Relaxed point defects in CuVO3 (R-3)

Each is one defect in a periodic cell, named by the atoms that it adds and removes. Nearby atoms may have rearranged, and its site needn't be the most stable one. Unless it was free, the lattice is the bulk crystal's, which may come from another functional.

Lu in place of one V atom (Cu16LuO48V15, charge -2), loosely relaxed in r2SCAN:
80
Lattice="-4.9287 -8.5367 0 -9.8574 0 0 -4.9287 -2.8456 -9.3726" pbc="T T T"
V -14.785 -8.54 -9.057
V -9.831 -8.536 -9.079
V -12.326 -4.297 -9.08
V -7.407 -4.247 -9.076
O -8.91 -9.857 -8.29
O -13.841 -9.836 -8.279
O -16.381 -8.703 -8.281
O -11.437 -8.671 -8.306
O -14.13 -7.071 -8.29
O -9.175 -7.064 -8.305
O -11.386 -5.593 -8.294
O -6.487 -5.571 -8.307
O -13.933 -4.434 -8.288
O -9.003 -4.413 -8.295
O -11.645 -2.831 -8.315
O -6.72 -2.788 -8.291
Cu -12.313 -7.125 -7.37
Cu -7.389 -7.102 -7.37
Cu -9.873 -2.847 -7.371
Cu -4.926 -2.849 -7.355
Cu -17.253 -9.973 -6.69
Cu -12.315 -9.954 -6.689
Cu -14.793 -5.685 -6.692
Cu -9.859 -5.693 -6.686
O -15.477 -9.982 -5.782
O -10.498 -9.897 -5.819
O -13.192 -8.406 -5.786
O -8.225 -8.349 -5.801
O -15.694 -7.216 -5.787
O -10.785 -7.222 -5.762
O -12.977 -5.778 -5.794
O -8.071 -5.73 -5.756
O -10.718 -4.118 -5.764
O -5.901 -4.14 -5.828
O -13.185 -3.041 -5.827
O -8.37 -2.944 -5.797
V -14.789 -8.535 -4.999
V -9.796 -8.522 -4.976
V -12.339 -4.331 -4.976
V -7.44 -4.218 -4.975
V -12.288 -7.152 -4.413
V -7.383 -7.065 -4.413
V -9.908 -2.862 -4.411
Lu -4.93 -2.85 -4.273
O -11.548 -5.753 -3.662
O -9.07 -4.196 -3.652
O -11.414 -8.46 -3.626
O -6.448 -8.388 -3.633
O -13.9 -7.297 -3.63
O -8.956 -7.126 -3.649
O -6.676 -5.653 -3.636
O -11.478 -2.953 -3.625
O -9.227 -1.386 -3.639
O -9.139 -9.578 -3.526
O -13.579 -4.368 -3.518
O -6.853 -3.126 -3.516
Cu -4.912 -5.742 -2.68
Cu -7.448 -1.411 -2.677
Cu -2.43 -1.376 -2.674
Cu -9.861 -5.691 -2.631
Cu -14.784 -8.536 -2.02
Cu -9.867 -8.49 -1.978
Cu -12.273 -4.282 -1.978
Cu -7.428 -4.304 -1.976
O -12.993 -8.591 -1.072
O -10.698 -6.977 -1.058
O -5.776 -6.955 -1.078
O -8.314 -5.775 -1.055
O -5.556 -4.318 -1.08
O -8.288 -2.701 -1.052
O -3.341 -2.654 -1.088
O -5.887 -1.566 -1.085
O -10.802 -1.524 -1.08
O -8.057 -8.543 -1.044
O -13.222 -5.823 -1.049
O -10.553 -4.316 -1.049
V -12.314 -7.139 -0.279
V -7.371 -7.093 -0.277
V -9.884 -2.833 -0.278
V -4.925 -2.845 -0.292

Lu in place of one V atom (Cu16LuO48V15, charge -1, atomic moments summing to 1.1 μB), loosely relaxed in r2SCAN:
80
Lattice="-4.9287 -8.5367 0 -9.8574 0 0 -4.9287 -2.8456 -9.3726" pbc="T T T"
V -14.779 -8.552 -9.052
V -9.824 -8.534 -9.067
V -12.33 -4.301 -9.074
V -7.406 -4.243 -9.068
O -8.91 -9.862 -8.292
O -13.841 -9.843 -8.279
O -16.376 -8.71 -8.286
O -11.434 -8.673 -8.303
O -14.132 -7.077 -8.299
O -9.171 -7.064 -8.291
O -11.387 -5.594 -8.292
O -6.483 -5.569 -8.309
O -13.935 -4.436 -8.29
O -9 -4.411 -8.291
O -11.649 -2.833 -8.312
O -6.708 -2.785 -8.293
Cu -12.315 -7.128 -7.37
Cu -7.379 -7.108 -7.371
Cu -9.871 -2.845 -7.366
Cu -4.922 -2.852 -7.334
Cu -17.251 -9.984 -6.696
Cu -12.299 -9.96 -6.691
Cu -14.793 -5.688 -6.701
Cu -9.85 -5.705 -6.685
O -15.475 -9.995 -5.784
O -10.485 -9.909 -5.8
O -13.181 -8.415 -5.786
O -8.216 -8.366 -5.802
O -15.691 -7.222 -5.793
O -10.776 -7.236 -5.765
O -12.98 -5.787 -5.802
O -8.058 -5.736 -5.759
O -10.715 -4.126 -5.778
O -5.889 -4.141 -5.818
O -13.184 -3.049 -5.814
O -8.36 -2.943 -5.801
V -14.785 -8.541 -5.007
V -9.78 -8.523 -4.985
V -12.328 -4.351 -4.994
V -7.435 -4.219 -4.984
V -12.276 -7.173 -4.41
V -7.372 -7.062 -4.41
V -9.906 -2.867 -4.411
Lu -4.92 -2.858 -4.245
O -8.947 -7.129 -3.653
O -11.534 -5.765 -3.678
O -9.07 -4.206 -3.667
O -11.398 -8.473 -3.614
O -6.434 -8.387 -3.636
O -13.888 -7.313 -3.632
O -6.669 -5.654 -3.629
O -11.479 -2.976 -3.617
O -9.227 -1.398 -3.64
O -9.114 -9.582 -3.497
O -13.573 -4.396 -3.492
O -6.856 -3.128 -3.509
Cu -4.908 -5.764 -2.671
Cu -7.453 -1.422 -2.669
Cu -2.412 -1.375 -2.671
Cu -9.855 -5.687 -2.631
Cu -14.778 -8.536 -2.022
Cu -9.862 -8.497 -1.996
Cu -12.262 -4.286 -2.016
Cu -7.419 -4.313 -1.987
O -12.986 -8.598 -1.083
O -10.685 -6.991 -1.07
O -5.764 -6.947 -1.088
O -8.309 -5.77 -1.055
O -10.566 -4.322 -1.058
O -5.552 -4.316 -1.073
O -8.289 -2.709 -1.054
O -3.34 -2.653 -1.084
O -5.883 -1.572 -1.086
O -10.808 -1.525 -1.094
O -8.053 -8.54 -1.042
O -13.205 -5.815 -1.047
V -12.308 -7.148 -0.286
V -7.356 -7.087 -0.285
V -9.888 -2.833 -0.29
V -4.923 -2.846 -0.289

Lu in place of one V atom (Cu38LuO114V37), relaxed in r2SCAN:
190
Lattice="7.393 9.9595 4.6863 12.3217 -1.4228 -4.6863 -4.9287 11.3823 -4.6863" pbc="T T T"
O 8.241 8.379 -8.284
O 5.599 10.011 -8.283
O 8.335 11.485 -8.281
Cu 7.391 9.956 -7.314
Cu 7.385 7.112 -6.681
Cu 4.933 11.386 -6.677
Cu 9.859 11.378 -6.678
O 9.002 4.385 -5.784
O 11.414 5.513 -5.797
O 6.468 5.574 -5.766
O 9.215 7.013 -5.795
O 1.533 8.7 -5.801
O 6.417 8.658 -5.784
O 9.008 9.765 -5.786
O 3.932 9.852 -5.789
O 1.762 11.354 -5.786
O 11.65 11.351 -5.768
O 6.753 11.458 -5.781
O 4.057 12.953 -5.768
O 9.027 13.016 -5.786
O 11.414 14.139 -5.785
O 9.229 15.664 -5.795
O 4.229 7.041 -5.725
O 11.503 8.677 -5.738
O 6.448 14.161 -5.725
V 12.351 4.228 -4.999
V 7.403 4.266 -4.994
V -0.047 8.532 -5.001
V 9.864 8.457 -4.98
V 4.86 8.571 -4.974
V 2.457 12.796 -4.996
V 7.453 12.849 -4.972
V 12.317 12.816 -4.995
V 9.876 17.117 -4.998
V 12.331 1.401 -4.381
V 9.908 5.621 -4.406
V 4.923 5.689 -4.382
V 2.38 9.946 -4.407
V -2.489 9.961 -4.384
V 12.325 9.958 -4.386
V 4.926 14.233 -4.383
V 9.882 14.306 -4.403
V 12.333 18.513 -4.382
Lu 7.396 9.959 -4.223
O 10.685 7.019 -3.686
O 3.198 8.575 -3.682
O 8.29 14.28 -3.671
O 8.321 0.118 -3.621
O 10.727 1.266 -3.61
O 8.064 2.869 -3.615
O 13.013 2.862 -3.621
O 10.825 4.311 -3.627
O 5.878 4.373 -3.619
O 3.331 5.513 -3.585
O 8.301 5.489 -3.622
O 13.208 5.495 -3.609
O 5.598 7.116 -3.593
O 0.617 7.158 -3.607
O -1.566 8.639 -3.624
O 13.275 8.665 -3.593
O 0.786 9.81 -3.63
O 10.751 9.821 -3.599
O -1.802 11.416 -3.617
O 3.068 11.406 -3.627
O 12.987 11.439 -3.624
O 0.916 12.92 -3.616
O 5.825 12.935 -3.595
O 10.806 12.98 -3.623
O -1.594 14.075 -3.619
O 3.31 14.065 -3.621
O 13.193 14.083 -3.613
O 5.569 15.701 -3.59
O 15.449 15.682 -3.622
O 10.565 15.755 -3.628
O 8.348 17.226 -3.61
O 13.251 17.19 -3.612
O 10.728 18.373 -3.618
O 8.616 8.411 -3.49
O 5.444 9.671 -3.489
O 8.116 11.792 -3.487
Cu 4.934 2.847 -2.694
Cu 9.861 2.827 -2.667
Cu 14.806 2.854 -2.695
Cu 7.407 7.046 -2.685
Cu -2.467 7.096 -2.696
Cu 2.415 7.087 -2.674
Cu 12.373 7.088 -2.678
Cu -0.017 11.39 -2.667
Cu 4.861 11.401 -2.685
Cu 9.905 11.433 -2.686
Cu 14.779 11.387 -2.695
Cu 2.462 15.646 -2.694
Cu 7.386 15.716 -2.672
Cu 12.331 15.664 -2.666
Cu 9.838 19.934 -2.699
Cu 4.901 0.002 -2.018
Cu 2.475 4.243 -1.996
Cu 7.404 4.253 -2.009
Cu 12.334 4.262 -2
Cu -0.011 8.52 -1.999
Cu 4.882 8.464 -2.015
Cu 9.943 8.528 -2.02
Cu 14.802 8.556 -1.998
Cu 2.446 12.802 -2.01
Cu 12.329 12.821 -2.007
Cu 17.26 12.778 -2.015
Cu 7.357 12.88 -2.011
Cu 0.015 17.094 -2.015
Cu 4.9 17.074 -1.998
Cu 9.857 17.086 -1.997
O 4.06 1.581 -1.084
O 1.535 2.717 -1.072
O 6.453 2.727 -1.085
O -0.641 4.194 -1.09
O 4.276 4.237 -1.088
O 9.185 4.239 -1.078
O 1.631 5.839 -1.093
O 11.471 5.844 -1.06
O 6.551 5.855 -1.096
O 16.402 5.882 -1.092
O 4.022 7.018 -1.063
O 13.844 7.029 -1.091
O 1.79 8.484 -1.058
O 6.76 8.5 -1.083
O 11.627 8.509 -1.069
O 16.594 8.507 -1.073
O 8.975 10.144 -1.087
O 13.908 10.123 -1.092
O 6.446 11.239 -1.086
O 1.544 11.266 -1.078
O 11.369 11.285 -1.094
O 16.317 11.264 -1.082
O 4.259 12.74 -1.096
O 14.125 12.761 -1.085
O 1.598 14.389 -1.087
O 6.532 14.356 -1.069
O 11.448 14.378 -1.077
O 3.995 15.519 -1.089
O 8.919 15.555 -1.053
O 1.8 17.034 -1.083
O 6.703 17.012 -1.091
O 4.048 18.654 -1.077
O 6.418 19.8 -1.093
O 8.959 6.999 -1.044
O 4.047 10.083 -1.044
O 9.175 12.799 -1.038
V 2.468 1.413 -0.295
V 4.953 5.686 -0.307
V 9.871 5.68 -0.288
V 2.449 9.953 -0.288
V 7.394 9.962 -0.3
V 12.314 9.981 -0.31
V 17.255 9.967 -0.293
V 4.914 14.209 -0.308
V 9.859 14.249 -0.284
V 2.454 18.495 -0.296
V 4.929 2.845 0.288
V 2.474 7.11 0.303
V 7.413 7.12 0.299
V 12.318 7.123 0.3
V 4.92 11.362 0.297
V 9.843 11.4 0.299
V 14.784 11.383 0.286
V 2.461 15.647 0.288
V 7.382 15.644 0.305
O 5.606 4.315 1.055
O 3.421 5.803 1.065
O 8.326 5.808 1.084
O 5.812 6.961 1.069
O 10.729 6.96 1.089
O 3.126 8.568 1.09
O 8.067 8.584 1.081
O 12.976 8.599 1.061
O 5.862 10.064 1.079
O 10.78 10.089 1.067
O 3.33 11.225 1.087
O 8.247 11.23 1.081
O 13.174 11.234 1.055
O 5.586 12.827 1.067
O 10.521 12.846 1.087
O 3.395 14.327 1.054
O 8.318 14.351 1.092
O 5.776 15.476 1.068
Cu 4.932 8.536 1.998
Cu 9.855 8.543 1.998
Cu 7.388 12.801 1.999
Cu 7.391 9.959 2.684
O 6.462 8.43 3.614
O 9.181 9.919 3.614
O 6.534 11.53 3.615
